Relaxed structures from a DFT study of these cases:
- a 2-atom In cluster on bare MgO(100)
- a single In adatom on bare MgO(100)
- a 3-atom In cluster on bare MgO(100)
- a 4-atom In cluster on bare MgO(100)
- a 5-atom In cluster on bare MgO(100)
- a 6-atom In cluster on bare MgO(100)

They can include metastable forms and reference structures, such as a clean host or a free molecule. Learned potentials proposed many of the starting structures, and made any amorphous part.

A slab (In4Mg48O48), relaxed in rev-vdW-DF2 with the first 32 atoms held:
100
Lattice="11.8655 0 0 0 11.8655 0 0 0 22.7" pbc="T T F"
O 1.465 1.476 2
O 4.431 1.476 2
O 7.398 1.476 2
O 10.364 1.476 2
Mg 2.948 2.96 2.04
Mg 5.915 2.96 2.04
Mg 8.881 2.96 2.04
Mg 11.847 2.96 2.04
O 1.465 4.443 2
O 4.431 4.443 2
O 7.398 4.443 2
O 10.364 4.443 2
Mg 2.948 5.926 2.04
Mg 5.915 5.926 2.04
Mg 8.881 5.926 2.04
Mg 11.847 5.926 2.04
O 1.465 7.409 2
O 4.431 7.409 2
O 7.398 7.409 2
O 10.364 7.409 2
Mg 2.948 8.892 2.04
Mg 5.915 8.892 2.04
Mg 8.881 8.892 2.04
Mg 11.847 8.892 2.04
O 1.465 10.376 2
O 4.431 10.376 2
O 7.398 10.376 2
O 10.364 10.376 2
Mg 2.948 11.859 2.04
Mg 5.915 11.859 2.04
Mg 8.881 11.859 2.04
Mg 11.847 11.859 2.04
Mg 1.46 1.472 4.149
Mg 4.436 1.472 4.149
O 8.881 2.96 4.143
Mg 1.46 4.447 4.149
Mg 4.436 4.447 4.149
O 8.881 5.929 4.143
Mg 7.401 7.412 4.147
Mg 10.361 7.412 4.147
O 2.948 8.892 4.143
O 5.918 8.892 4.143
O 8.881 8.892 4.144
O 11.844 8.892 4.143
Mg 7.401 10.373 4.147
Mg 10.361 10.373 4.147
O 8.881 11.856 4.143
O 2.948 0.004 4.165
Mg 7.401 1.474 4.15
Mg 10.361 1.474 4.15
O 2.948 2.96 4.179
O 5.904 2.96 4.164
O 11.858 2.96 4.164
Mg 7.401 4.445 4.151
Mg 10.361 4.445 4.151
O 2.948 5.915 4.164
O 5.911 5.922 4.154
O 11.851 5.922 4.154
Mg 1.463 7.412 4.15
Mg 4.434 7.413 4.15
Mg 1.463 10.372 4.15
Mg 4.434 10.372 4.15
O 5.911 11.863 4.154
O 11.851 11.863 4.154
O 1.462 1.474 6.334
O 4.434 1.474 6.334
O 7.405 1.47 6.276
O 10.357 1.47 6.276
Mg 2.948 2.959 6.272
Mg 5.972 2.959 6.292
Mg 8.881 2.96 6.269
Mg 11.79 2.96 6.293
O 1.462 4.446 6.334
O 4.434 4.446 6.334
O 7.405 4.449 6.276
O 10.357 4.449 6.276
Mg 8.881 5.929 6.266
Mg 2.948 5.984 6.292
Mg 5.942 5.954 6.275
Mg 11.819 5.954 6.275
O 1.458 7.416 6.276
O 4.438 7.416 6.276
O 7.403 7.415 6.288
O 10.358 7.415 6.288
Mg 2.948 8.892 6.269
Mg 5.917 8.892 6.266
Mg 8.881 8.892 6.265
Mg 11.845 8.892 6.266
O 1.458 10.368 6.276
O 4.438 10.368 6.276
O 7.403 10.37 6.288
O 10.358 10.37 6.288
Mg 2.948 11.801 6.292
Mg 5.942 11.831 6.275
Mg 11.819 11.831 6.275
Mg 8.881 11.856 6.266
In 1.44 1.452 8.898
In 4.456 1.452 8.898
In 1.441 4.467 8.898
In 4.456 4.468 8.898

A slab (In4Mg48O48), relaxed in PBEsol with the first 32 atoms held:
100
Lattice="11.8655 0 0 0 11.8655 0 0 0 22.7" pbc="T T F"
O 1.465 1.476 2
O 4.431 1.476 2
O 7.398 1.476 2
O 10.364 1.476 2
Mg 2.948 2.96 2.04
Mg 5.915 2.96 2.04
Mg 8.881 2.96 2.04
Mg 11.847 2.96 2.04
O 1.465 4.443 2
O 4.431 4.443 2
O 7.398 4.443 2
O 10.364 4.443 2
Mg 2.948 5.926 2.04
Mg 5.915 5.926 2.04
Mg 8.881 5.926 2.04
Mg 11.847 5.926 2.04
O 1.465 7.409 2
O 4.431 7.409 2
O 7.398 7.409 2
O 10.364 7.409 2
Mg 2.948 8.892 2.04
Mg 5.915 8.892 2.04
Mg 8.881 8.892 2.04
Mg 11.847 8.892 2.04
O 1.465 10.376 2
O 4.431 10.376 2
O 7.398 10.376 2
O 10.364 10.376 2
Mg 2.948 11.859 2.04
Mg 5.915 11.859 2.04
Mg 8.881 11.859 2.04
Mg 11.847 11.859 2.04
O 5.917 0.004 4.15
O 8.875 -0.001 4.138
Mg 1.464 1.475 4.134
Mg 4.427 1.473 4.132
Mg 7.399 1.475 4.125
Mg 10.37 1.474 4.132
O 2.956 2.956 4.142
O 8.87 2.958 4.15
O 11.845 2.963 4.127
Mg 1.462 4.446 4.134
Mg 4.425 4.449 4.138
Mg 7.402 4.447 4.132
Mg 10.367 4.449 4.137
O 2.947 5.927 4.13
O 5.918 5.918 4.142
O 8.877 5.919 4.143
O 11.847 5.928 4.13
Mg 1.463 7.411 4.134
Mg 4.428 7.412 4.134
Mg 7.399 7.41 4.135
Mg 10.365 7.41 4.135
O 2.946 8.893 4.13
O 5.911 8.895 4.127
O 8.885 8.893 4.125
O 11.849 8.891 4.128
Mg 1.464 10.374 4.134
Mg 4.425 10.373 4.136
Mg 7.4 10.37 4.132
Mg 10.37 10.369 4.128
O 2.955 11.863 4.143
O 11.847 11.855 4.125
O 5.919 2.955 4.159
O 1.454 1.478 6.233
O 10.371 1.467 6.245
Mg 5.873 3.001 6.248
Mg 8.949 2.966 6.249
Mg 11.853 2.958 6.231
Mg 2.94 5.934 6.231
Mg 11.849 5.931 6.231
O 7.397 7.42 6.234
Mg 2.944 8.891 6.231
Mg 5.916 8.886 6.232
Mg 8.883 8.888 6.228
Mg 11.849 8.891 6.229
O 7.407 10.369 6.246
Mg 5.908 11.791 6.248
Mg 8.924 11.816 6.228
Mg 11.852 11.857 6.228
O 4.449 1.471 6.312
O 7.403 1.471 6.308
Mg 2.903 2.979 6.251
O 7.403 4.425 6.313
O 10.371 4.45 6.26
O 1.456 4.451 6.26
O 4.419 4.455 6.257
Mg 5.895 5.97 6.251
Mg 8.898 5.962 6.264
O 1.464 7.41 6.266
O 4.423 7.418 6.261
O 10.37 7.416 6.261
O 1.458 10.37 6.261
O 4.425 10.368 6.26
O 10.373 10.367 6.256
Mg 2.912 11.842 6.263
In 7.347 1.53 8.621
In 4.231 1.529 8.836
In 7.347 4.643 8.841
In 6.389 2.454 10.977

A slab (In4Mg48O48), relaxed in rev-vdW-DF2 with the first 32 atoms held:
100
Lattice="11.8655 0 0 0 11.8655 0 0 0 22.7" pbc="T T F"
O 1.465 1.476 2
O 4.431 1.476 2
O 7.398 1.476 2
O 10.364 1.476 2
Mg 2.948 2.96 2.04
Mg 5.915 2.96 2.04
Mg 8.881 2.96 2.04
Mg 11.847 2.96 2.04
O 1.465 4.443 2
O 4.431 4.443 2
O 7.398 4.443 2
O 10.364 4.443 2
Mg 2.948 5.926 2.04
Mg 5.915 5.926 2.04
Mg 8.881 5.926 2.04
Mg 11.847 5.926 2.04
O 1.465 7.409 2
O 4.431 7.409 2
O 7.398 7.409 2
O 10.364 7.409 2
Mg 2.948 8.892 2.04
Mg 5.915 8.892 2.04
Mg 8.881 8.892 2.04
Mg 11.847 8.892 2.04
O 1.465 10.376 2
O 4.431 10.376 2
O 7.398 10.376 2
O 10.364 10.376 2
Mg 2.948 11.859 2.04
Mg 5.915 11.859 2.04
Mg 8.881 11.859 2.04
Mg 11.847 11.859 2.04
Mg 4.428 1.473 4.148
Mg 7.399 1.475 4.141
Mg 10.37 1.475 4.148
O 11.845 2.963 4.144
Mg 1.462 4.445 4.149
Mg 7.401 4.446 4.149
O 2.947 5.927 4.148
O 11.847 5.928 4.147
Mg 1.464 7.41 4.15
Mg 4.429 7.412 4.149
O 2.946 8.893 4.147
O 5.911 8.895 4.144
O 8.885 8.893 4.142
O 11.849 8.891 4.146
Mg 7.399 10.37 4.148
Mg 10.369 10.37 4.145
O 11.847 11.855 4.142
O 5.917 0.003 4.165
Mg 1.464 1.475 4.151
O 2.956 2.957 4.158
O 5.919 2.955 4.173
O 8.871 2.958 4.165
Mg 4.426 4.448 4.155
Mg 10.366 4.448 4.153
O 5.917 5.918 4.158
O 8.877 5.919 4.157
Mg 7.399 7.41 4.151
Mg 10.365 7.409 4.151
Mg 1.465 10.375 4.15
Mg 4.426 10.373 4.152
O 2.955 11.862 4.157
O 8.875 11.864 4.155
O 1.457 1.477 6.264
O 4.446 1.472 6.349
O 7.4 1.474 6.348
O 10.369 1.469 6.274
Mg 2.909 2.976 6.285
Mg 5.88 2.994 6.279
Mg 8.94 2.967 6.28
Mg 11.852 2.958 6.267
O 1.458 4.449 6.291
O 7.402 4.428 6.349
O 10.369 4.449 6.292
O 4.423 4.451 6.292
Mg 2.941 5.933 6.267
Mg 11.849 5.929 6.268
Mg 5.898 5.965 6.284
Mg 8.895 5.956 6.293
O 1.464 7.41 6.296
O 4.425 7.416 6.291
O 7.397 7.417 6.265
O 10.368 7.414 6.292
Mg 2.945 8.891 6.268
Mg 5.916 8.887 6.267
Mg 8.882 8.889 6.264
Mg 11.848 8.891 6.265
O 1.46 10.371 6.292
O 4.425 10.37 6.291
O 7.405 10.371 6.275
O 10.372 10.368 6.286
Mg 2.917 11.845 6.293
Mg 5.907 11.8 6.28
Mg 8.919 11.821 6.263
Mg 11.851 11.858 6.264
In 7.367 1.511 8.729
In 4.192 1.563 8.984
In 7.319 4.68 8.991
In 6.513 2.323 11.197

A slab (In5Mg48O48, net moment 1 μB), relaxed in r2SCAN+rVV10 with the first 32 atoms held:
101
Lattice="11.8655 0 0 0 11.8655 0 0 0 22.7" pbc="T T F"
O 1.465 1.476 2
O 4.431 1.476 2
O 7.398 1.476 2
O 10.364 1.476 2
Mg 2.948 2.96 2.04
Mg 5.915 2.96 2.04
Mg 8.881 2.96 2.04
Mg 11.847 2.96 2.04
O 1.465 4.443 2
O 4.431 4.443 2
O 7.398 4.443 2
O 10.364 4.443 2
Mg 2.948 5.926 2.04
Mg 5.915 5.926 2.04
Mg 8.881 5.926 2.04
Mg 11.847 5.926 2.04
O 1.465 7.409 2
O 4.431 7.409 2
O 7.398 7.409 2
O 10.364 7.409 2
Mg 2.948 8.892 2.04
Mg 5.915 8.892 2.04
Mg 8.881 8.892 2.04
Mg 11.847 8.892 2.04
O 1.465 10.376 2
O 4.431 10.376 2
O 7.398 10.376 2
O 10.364 10.376 2
Mg 2.948 11.859 2.04
Mg 5.915 11.859 2.04
Mg 8.881 11.859 2.04
Mg 11.847 11.859 2.04
Mg 1.464 1.484 4.113
Mg 4.438 1.484 4.12
Mg 7.398 1.483 4.121
Mg 10.357 1.484 4.119
O 2.948 2.949 4.131
O 5.91 2.957 4.124
O 8.88 2.964 4.112
O 11.852 2.954 4.123
Mg 1.462 4.446 4.119
Mg 4.435 4.446 4.119
Mg 7.399 4.446 4.119
Mg 10.36 4.446 4.118
O 2.948 5.924 4.11
O 5.918 5.926 4.111
O 8.88 5.928 4.113
O 11.843 5.926 4.112
Mg 1.464 7.402 4.117
Mg 4.436 7.403 4.118
Mg 7.397 7.405 4.119
Mg 10.36 7.405 4.12
O 2.949 8.9 4.129
O 5.912 8.896 4.122
O 8.888 8.896 4.123
O 11.845 8.9 4.132
Mg 1.463 10.366 4.116
Mg 4.438 10.37 4.117
Mg 7.4 10.373 4.121
Mg 10.36 10.373 4.117
O 2.947 11.858 4.141
O 5.904 11.86 4.131
O 8.887 11.854 4.123
O 11.853 11.854 4.134
Mg 8.855 0.019 6.225
Mg 11.815 0.026 6.204
O 7.399 1.486 6.212
O 10.358 1.487 6.206
Mg 2.944 3.022 6.226
Mg 5.943 2.993 6.232
Mg 8.878 2.968 6.208
Mg 11.819 2.993 6.222
O 1.456 4.448 6.212
O 10.358 4.45 6.228
O 4.433 4.452 6.212
O 7.404 4.451 6.225
Mg 2.95 5.923 6.206
Mg 5.916 5.925 6.207
Mg 8.879 5.924 6.205
Mg 11.845 5.921 6.207
O 1.465 7.392 6.207
O 4.44 7.399 6.212
O 7.399 7.401 6.227
O 10.355 7.405 6.224
Mg 2.962 8.823 6.223
Mg 11.838 8.833 6.228
Mg 5.939 8.866 6.226
Mg 8.856 8.871 6.214
O 1.461 10.366 6.245
O 7.405 10.369 6.203
Mg 2.957 11.856 6.206
Mg 5.971 11.856 6.226
O 1.468 1.473 6.259
O 4.431 1.48 6.269
O 4.43 10.376 6.26
O 10.37 10.379 6.287
In 1.466 10.228 8.676
In 1.476 1.386 8.762
In 4.485 1.592 8.768
In 4.392 10.413 8.781
In 10.341 10.528 8.83

A slab (In5Mg48O48, net moment 1 μB), relaxed in r2SCAN+rVV10 with the first 32 atoms held:
101
Lattice="11.8655 0 0 0 11.8655 0 0 0 22.7" pbc="T T F"
O 1.465 1.476 2
O 4.431 1.476 2
O 7.398 1.476 2
O 10.364 1.476 2
Mg 2.948 2.96 2.04
Mg 5.915 2.96 2.04
Mg 8.881 2.96 2.04
Mg 11.847 2.96 2.04
O 1.465 4.443 2
O 4.431 4.443 2
O 7.398 4.443 2
O 10.364 4.443 2
Mg 2.948 5.926 2.04
Mg 5.915 5.926 2.04
Mg 8.881 5.926 2.04
Mg 11.847 5.926 2.04
O 1.465 7.409 2
O 4.431 7.409 2
O 7.398 7.409 2
O 10.364 7.409 2
Mg 2.948 8.892 2.04
Mg 5.915 8.892 2.04
Mg 8.881 8.892 2.04
Mg 11.847 8.892 2.04
O 1.465 10.376 2
O 4.431 10.376 2
O 7.398 10.376 2
O 10.364 10.376 2
Mg 2.948 11.859 2.04
Mg 5.915 11.859 2.04
Mg 8.881 11.859 2.04
Mg 11.847 11.859 2.04
Mg 1.467 1.474 4.119
Mg 4.427 1.473 4.117
Mg 7.395 1.472 4.12
Mg 10.37 1.472 4.12
O 2.95 2.956 4.113
O 5.922 2.966 4.127
O 8.877 2.973 4.134
O 11.844 2.963 4.125
Mg 1.469 4.437 4.12
Mg 4.427 4.441 4.12
Mg 7.392 4.438 4.114
Mg 10.372 4.434 4.121
O 2.948 5.926 4.112
O 5.928 5.922 4.136
O 8.882 5.925 4.146
O 11.834 5.93 4.134
Mg 1.47 7.412 4.12
Mg 4.428 7.414 4.12
Mg 7.39 7.417 4.123
Mg 10.369 7.415 4.113
O 2.945 8.896 4.113
O 5.918 8.889 4.125
O 8.885 8.879 4.136
O 11.841 8.885 4.127
Mg 1.469 10.38 4.117
Mg 4.429 10.378 4.12
Mg 7.393 10.379 4.12
Mg 10.366 10.38 4.121
O 2.948 11.859 4.114
O 5.911 11.862 4.113
O 8.88 11.859 4.112
O 11.851 11.856 4.113
O 1.474 1.468 6.225
O 4.426 1.472 6.23
O 7.391 1.474 6.222
O 10.367 1.463 6.209
Mg 0.016 2.925 6.242
Mg 5.88 2.927 6.215
Mg 8.888 2.894 6.223
Mg 2.947 2.957 6.206
O 1.478 4.44 6.209
O 4.427 4.436 6.218
Mg 0.047 5.918 6.223
Mg 2.949 5.926 6.206
Mg 5.847 5.938 6.234
Mg 8.882 5.925 6.199
O 1.468 7.416 6.222
O 4.417 7.415 6.209
Mg 0.015 8.927 6.215
Mg 2.949 8.896 6.206
Mg 5.883 8.924 6.238
Mg 8.869 8.96 6.234
O 1.47 10.38 6.23
O 4.423 10.383 6.227
O 7.391 10.39 6.208
O 10.371 10.38 6.218
Mg 2.948 11.859 6.205
Mg 5.911 11.858 6.206
Mg 8.881 11.858 6.206
Mg 11.85 11.86 6.206
O 7.402 4.44 6.308
O 10.357 4.45 6.261
O 7.406 7.401 6.257
O 10.367 7.404 6.309
In 7.356 4.51 8.744
In 10.298 7.45 8.743
In 10.581 4.226 8.773
In 7.227 7.582 8.805
In 9.056 5.749 10.826

A slab (In5Mg48O48, net moment 1 μB), relaxed in r2SCAN+rVV10 with the first 32 atoms held:
101
Lattice="11.8655 0 0 0 11.8655 0 0 0 22.7" pbc="T T F"
O 1.465 1.476 2
O 4.431 1.476 2
O 7.398 1.476 2
O 10.364 1.476 2
Mg 2.948 2.96 2.04
Mg 5.915 2.96 2.04
Mg 8.881 2.96 2.04
Mg 11.847 2.96 2.04
O 1.465 4.443 2
O 4.431 4.443 2
O 7.398 4.443 2
O 10.364 4.443 2
Mg 2.948 5.926 2.04
Mg 5.915 5.926 2.04
Mg 8.881 5.926 2.04
Mg 11.847 5.926 2.04
O 1.465 7.409 2
O 4.431 7.409 2
O 7.398 7.409 2
O 10.364 7.409 2
Mg 2.948 8.892 2.04
Mg 5.915 8.892 2.04
Mg 8.881 8.892 2.04
Mg 11.847 8.892 2.04
O 1.465 10.376 2
O 4.431 10.376 2
O 7.398 10.376 2
O 10.364 10.376 2
Mg 2.948 11.859 2.04
Mg 5.915 11.859 2.04
Mg 8.881 11.859 2.04
Mg 11.847 11.859 2.04
Mg 1.47 1.482 4.11
Mg 4.436 1.478 4.119
Mg 7.394 1.482 4.118
Mg 10.357 1.483 4.12
O 11.852 2.947 4.134
O 2.941 2.953 4.126
O 5.912 2.963 4.112
O 8.885 2.956 4.125
Mg 1.467 4.447 4.12
Mg 4.436 4.447 4.116
Mg 7.396 4.445 4.119
Mg 10.359 4.447 4.119
O 2.952 5.924 4.112
O 5.915 5.926 4.112
O 8.877 5.928 4.112
O 11.847 5.926 4.111
Mg 1.47 7.405 4.119
Mg 4.433 7.407 4.119
Mg 7.393 7.405 4.116
Mg 10.362 7.405 4.119
O 2.944 8.896 4.125
O 5.917 8.889 4.112
O 8.888 8.899 4.126
O 11.843 8.905 4.134
Mg 1.472 10.369 4.12
Mg 4.435 10.37 4.118
Mg 7.393 10.373 4.12
Mg 10.359 10.37 4.111
O 2.935 11.863 4.134
O 5.915 11.859 4.111
O 8.894 11.854 4.134
O 11.847 11.859 4.143
Mg 8.815 0.005 6.226
O 4.435 1.483 6.217
O 7.384 1.481 6.206
Mg 2.983 2.995 6.21
Mg 5.917 2.963 6.204
Mg 8.851 2.989 6.237
Mg 11.835 3.025 6.226
O 1.472 4.446 6.217
O 4.437 4.449 6.227
O 7.39 4.451 6.224
O 10.36 4.456 6.206
Mg 2.951 5.928 6.204
Mg 5.914 5.926 6.201
Mg 8.877 5.924 6.204
Mg 11.847 5.926 6.204
O 1.47 7.396 6.206
O 4.439 7.401 6.224
O 7.392 7.404 6.227
O 10.357 7.406 6.217
Mg 11.86 8.827 6.226
Mg 2.978 8.863 6.237
Mg 5.912 8.889 6.204
Mg 8.846 8.857 6.21
O 4.445 10.371 6.206
O 7.395 10.369 6.217
Mg 3.014 11.847 6.226
Mg 5.914 11.859 6.204
Mg 11.848 11.859 6.196
O 1.465 1.476 6.309
O 10.374 1.466 6.252
O 1.455 10.386 6.252
O 10.364 10.376 6.31
In 1.459 1.464 8.727
In 10.377 10.382 8.725
In 10.184 1.658 8.802
In 1.644 10.198 8.804
In 11.833 0 10.817

A slab (In5Mg48O48, net moment 1 μB), relaxed in PBEsol with the first 32 atoms held:
101
Lattice="11.8655 0 0 0 11.8655 0 0 0 22.7" pbc="T T F"
O 1.465 1.476 2
O 4.431 1.476 2
O 7.398 1.476 2
O 10.364 1.476 2
Mg 2.948 2.96 2.04
Mg 5.915 2.96 2.04
Mg 8.881 2.96 2.04
Mg 11.847 2.96 2.04
O 1.465 4.443 2
O 4.431 4.443 2
O 7.398 4.443 2
O 10.364 4.443 2
Mg 2.948 5.926 2.04
Mg 5.915 5.926 2.04
Mg 8.881 5.926 2.04
Mg 11.847 5.926 2.04
O 1.465 7.409 2
O 4.431 7.409 2
O 7.398 7.409 2
O 10.364 7.409 2
Mg 2.948 8.892 2.04
Mg 5.915 8.892 2.04
Mg 8.881 8.892 2.04
Mg 11.847 8.892 2.04
O 1.465 10.376 2
O 4.431 10.376 2
O 7.398 10.376 2
O 10.364 10.376 2
Mg 2.948 11.859 2.04
Mg 5.915 11.859 2.04
Mg 8.881 11.859 2.04
Mg 11.847 11.859 2.04
Mg 1.465 1.484 4.126
Mg 4.437 1.483 4.133
Mg 7.397 1.482 4.136
Mg 10.357 1.483 4.134
O 2.948 2.95 4.145
O 5.91 2.957 4.138
O 8.88 2.964 4.124
O 11.851 2.955 4.136
Mg 1.462 4.446 4.134
Mg 4.435 4.445 4.135
Mg 7.398 4.445 4.133
Mg 10.361 4.446 4.132
O 2.948 5.925 4.123
O 5.918 5.926 4.124
O 8.88 5.928 4.126
O 11.843 5.926 4.125
Mg 1.464 7.403 4.133
Mg 4.436 7.404 4.133
Mg 7.398 7.406 4.133
Mg 10.361 7.406 4.135
O 2.949 8.899 4.143
O 5.912 8.895 4.136
O 8.888 8.896 4.137
O 11.844 8.899 4.146
Mg 1.463 10.366 4.13
Mg 4.437 10.37 4.129
Mg 7.4 10.374 4.138
Mg 10.361 10.374 4.13
O 5.905 11.86 4.145
O 8.887 11.854 4.137
O 11.853 11.854 4.148
O 2.947 11.858 4.154
Mg 11.817 0.026 6.236
O 7.4 1.488 6.243
O 10.356 1.489 6.234
Mg 8.878 2.968 6.232
O 1.456 4.45 6.244
O 4.434 4.454 6.243
Mg 2.95 5.923 6.231
Mg 5.916 5.925 6.231
Mg 8.879 5.924 6.229
Mg 11.844 5.921 6.231
O 1.465 7.39 6.239
O 4.441 7.397 6.242
Mg 8.858 8.872 6.244
O 7.406 10.368 6.235
Mg 2.955 11.854 6.236
Mg 8.856 0.019 6.255
O 1.468 1.476 6.281
O 4.43 1.479 6.291
Mg 2.943 3.021 6.259
Mg 5.94 2.992 6.264
Mg 11.819 2.992 6.251
O 7.405 4.452 6.256
O 10.357 4.45 6.258
O 7.399 7.4 6.257
O 10.355 7.403 6.254
Mg 2.961 8.825 6.256
Mg 11.839 8.835 6.261
Mg 5.938 8.866 6.255
O 1.461 10.366 6.267
O 4.433 10.375 6.28
O 10.369 10.378 6.315
Mg 5.97 11.856 6.258
In 1.484 10.222 8.716
In 1.455 1.38 8.79
In 4.454 1.57 8.793
In 4.405 10.402 8.801
In 10.361 10.596 8.857

A slab (In5Mg48O48, net moment 1 μB), relaxed in rev-vdW-DF2 with the first 32 atoms held:
101
Lattice="11.8655 0 0 0 11.8655 0 0 0 22.7" pbc="T T F"
O 1.465 1.476 2
O 4.431 1.476 2
O 7.398 1.476 2
O 10.364 1.476 2
Mg 2.948 2.96 2.04
Mg 5.915 2.96 2.04
Mg 8.881 2.96 2.04
Mg 11.847 2.96 2.04
O 1.465 4.443 2
O 4.431 4.443 2
O 7.398 4.443 2
O 10.364 4.443 2
Mg 2.948 5.926 2.04
Mg 5.915 5.926 2.04
Mg 8.881 5.926 2.04
Mg 11.847 5.926 2.04
O 1.465 7.409 2
O 4.431 7.409 2
O 7.398 7.409 2
O 10.364 7.409 2
Mg 2.948 8.892 2.04
Mg 5.915 8.892 2.04
Mg 8.881 8.892 2.04
Mg 11.847 8.892 2.04
O 1.465 10.376 2
O 4.431 10.376 2
O 7.398 10.376 2
O 10.364 10.376 2
Mg 2.948 11.859 2.04
Mg 5.915 11.859 2.04
Mg 8.881 11.859 2.04
Mg 11.847 11.859 2.04
Mg 1.465 1.482 4.145
O 8.88 2.963 4.142
Mg 1.462 4.446 4.15
Mg 7.398 4.445 4.149
Mg 10.361 4.446 4.148
O 2.948 5.925 4.14
O 5.918 5.926 4.142
O 8.88 5.927 4.144
O 11.844 5.926 4.143
Mg 1.464 7.404 4.15
Mg 4.435 7.405 4.149
Mg 7.398 7.406 4.148
Mg 4.436 10.371 4.147
Mg 10.361 10.374 4.146
Mg 4.436 1.483 4.15
Mg 7.397 1.482 4.151
Mg 10.358 1.482 4.15
O 2.947 2.95 4.16
O 5.91 2.957 4.154
O 11.851 2.955 4.152
Mg 4.434 4.445 4.151
Mg 10.361 7.406 4.15
O 2.949 8.899 4.159
O 5.912 8.895 4.151
O 8.887 8.895 4.153
O 11.845 8.9 4.162
Mg 1.463 10.367 4.15
Mg 7.4 10.374 4.152
O 2.947 11.858 4.175
O 5.906 11.86 4.159
O 8.886 11.855 4.152
O 11.852 11.854 4.166
Mg 8.857 0.017 6.285
Mg 11.819 0.021 6.271
O 1.467 1.475 6.321
O 4.431 1.479 6.327
O 7.399 1.486 6.272
O 10.358 1.486 6.265
Mg 2.944 3.015 6.288
Mg 5.939 2.99 6.295
Mg 8.879 2.967 6.269
Mg 11.822 2.989 6.282
O 1.458 4.448 6.273
O 10.359 4.449 6.288
O 4.433 4.452 6.273
O 7.403 4.45 6.285
Mg 2.949 5.923 6.268
Mg 5.915 5.925 6.268
Mg 8.879 5.923 6.267
Mg 11.845 5.921 6.268
O 1.465 7.394 6.268
O 4.439 7.4 6.272
O 7.399 7.402 6.286
O 10.356 7.404 6.283
Mg 2.96 8.832 6.288
Mg 11.838 8.84 6.293
Mg 5.937 8.868 6.285
Mg 8.859 8.873 6.274
O 1.46 10.367 6.31
O 4.435 10.375 6.316
O 7.404 10.37 6.263
O 10.366 10.378 6.346
Mg 2.956 11.855 6.278
Mg 5.965 11.857 6.285
In 1.487 10.196 8.829
In 1.435 1.41 8.906
In 4.495 1.605 8.912
In 4.461 10.369 8.92
In 10.306 10.597 8.973

A slab (In5Mg48O48, net moment 1 μB), relaxed in PBEsol with the first 32 atoms held:
101
Lattice="11.8655 0 0 0 11.8655 0 0 0 22.7" pbc="T T F"
O 1.465 1.476 2
O 4.431 1.476 2
O 7.398 1.476 2
O 10.364 1.476 2
Mg 2.948 2.96 2.04
Mg 5.915 2.96 2.04
Mg 8.881 2.96 2.04
Mg 11.847 2.96 2.04
O 1.465 4.443 2
O 4.431 4.443 2
O 7.398 4.443 2
O 10.364 4.443 2
Mg 2.948 5.926 2.04
Mg 5.915 5.926 2.04
Mg 8.881 5.926 2.04
Mg 11.847 5.926 2.04
O 1.465 7.409 2
O 4.431 7.409 2
O 7.398 7.409 2
O 10.364 7.409 2
Mg 2.948 8.892 2.04
Mg 5.915 8.892 2.04
Mg 8.881 8.892 2.04
Mg 11.847 8.892 2.04
O 1.465 10.376 2
O 4.431 10.376 2
O 7.398 10.376 2
O 10.364 10.376 2
Mg 2.948 11.859 2.04
Mg 5.915 11.859 2.04
Mg 8.881 11.859 2.04
Mg 11.847 11.859 2.04
Mg 1.466 1.475 4.133
Mg 4.428 1.473 4.131
Mg 7.395 1.472 4.135
Mg 10.369 1.474 4.134
O 2.95 2.957 4.126
O 5.921 2.966 4.14
O 8.877 2.971 4.148
O 11.844 2.963 4.139
Mg 1.468 4.438 4.134
Mg 4.428 4.442 4.136
Mg 7.393 4.439 4.127
Mg 10.371 4.436 4.134
O 2.948 5.926 4.125
O 5.926 5.922 4.149
O 11.836 5.93 4.148
Mg 1.469 7.412 4.135
Mg 4.429 7.414 4.135
Mg 7.392 7.415 4.136
Mg 10.368 7.414 4.127
O 2.946 8.896 4.126
O 5.918 8.889 4.138
O 8.885 8.88 4.149
O 11.841 8.886 4.14
Mg 1.468 10.379 4.131
Mg 4.43 10.377 4.133
Mg 7.394 10.377 4.135
Mg 10.365 10.379 4.136
O 2.948 11.859 4.126
O 5.911 11.861 4.126
O 8.88 11.859 4.126
O 11.85 11.857 4.126
O 8.882 5.925 4.158
O 10.367 1.463 6.24
Mg 5.881 2.928 6.242
Mg 2.947 2.956 6.229
O 1.479 4.439 6.24
O 4.426 4.435 6.249
Mg 2.949 5.926 6.23
Mg 8.882 5.925 6.235
O 4.416 7.416 6.239
Mg 0.013 8.926 6.242
Mg 2.949 8.897 6.229
O 7.391 10.391 6.24
O 10.371 10.381 6.249
Mg 2.948 11.859 6.227
Mg 5.91 11.858 6.229
Mg 8.88 11.858 6.23
Mg 11.851 11.86 6.229
O 1.474 1.468 6.255
O 4.426 1.471 6.258
O 7.39 1.472 6.252
Mg 0.014 2.927 6.269
Mg 8.888 2.895 6.255
O 7.4 4.437 6.331
O 10.357 4.45 6.281
Mg 0.046 5.919 6.255
Mg 5.849 5.937 6.268
O 1.469 7.417 6.252
O 7.406 7.401 6.276
O 10.37 7.407 6.331
Mg 5.885 8.922 6.264
Mg 8.87 8.958 6.268
O 1.47 10.381 6.259
O 4.423 10.384 6.256
In 10.56 4.248 8.788
In 7.369 4.521 8.773
In 10.285 7.437 8.773
In 7.239 7.567 8.82
In 9.062 5.742 10.86
